Relaxed structures: Fm-3m Rb2Se(110) on C2/m Ga2O3(100)

2 cells of Rb2Se(110) on 5 of Ga2O3(100), with [1-10] along [001]; the film is strained by +2.8% and −4.9% in the plane and +0.8% along its normal. The learned potential PET-MAD placed the film on the substrate, for up to three pairs of terminations. DFT then relaxed up to 6 Å on each side of the interface, with the rest of the substrate held and the rest of the film rigid, and the same atoms of each slab alone.

The strained slab of Fm-3m Rb2Se(110) alone (28 Rb and 14 Se atoms), relaxed in r2SCAN+rVV10:
42
Lattice="0 5.807 0 -15.1983 0 0 0 0 30.24" pbc="T T F"
Rb -12.545 4.401 6.567
Rb -8.563 4.407 6.55
Rb -4.946 4.401 6.567
Rb -0.964 4.407 6.55
Se -14.353 1.503 6.718
Se -6.754 1.503 6.718
Se -10.547 4.4 9.341
Se -2.948 4.4 9.341
Rb -12.411 1.496 9.464
Rb -8.678 1.495 9.469
Rb -4.812 1.496 9.464
Rb -1.079 1.495 9.469
Se -14.341 1.487 12.271
Se -6.742 1.487 12.271
Rb -12.457 4.394 12.27
Rb -8.632 4.394 12.27
Rb -4.858 4.394 12.27
Rb -1.033 4.394 12.27
Rb -12.432 1.49 15.118
Rb -8.658 1.49 15.118
Rb -4.832 1.49 15.118
Rb -1.058 1.49 15.118
Se -10.541 4.391 15.119
Se -2.942 4.391 15.119
Se -14.341 1.487 17.968
Se -6.742 1.487 17.968
Rb -12.457 4.394 17.967
Rb -8.632 4.394 17.967
Rb -4.858 4.394 17.967
Rb -1.033 4.394 17.967
Rb -12.41 1.496 20.773
Rb -8.677 1.495 20.767
Rb -4.811 1.496 20.773
Rb -1.078 1.495 20.767
Se -10.548 4.4 20.897
Se -2.949 4.4 20.897
Se -14.353 1.501 23.521
Se -6.754 1.501 23.521
Rb -12.546 4.401 23.671
Rb -8.566 4.407 23.69
Rb -4.947 4.401 23.671
Rb -0.967 4.407 23.69
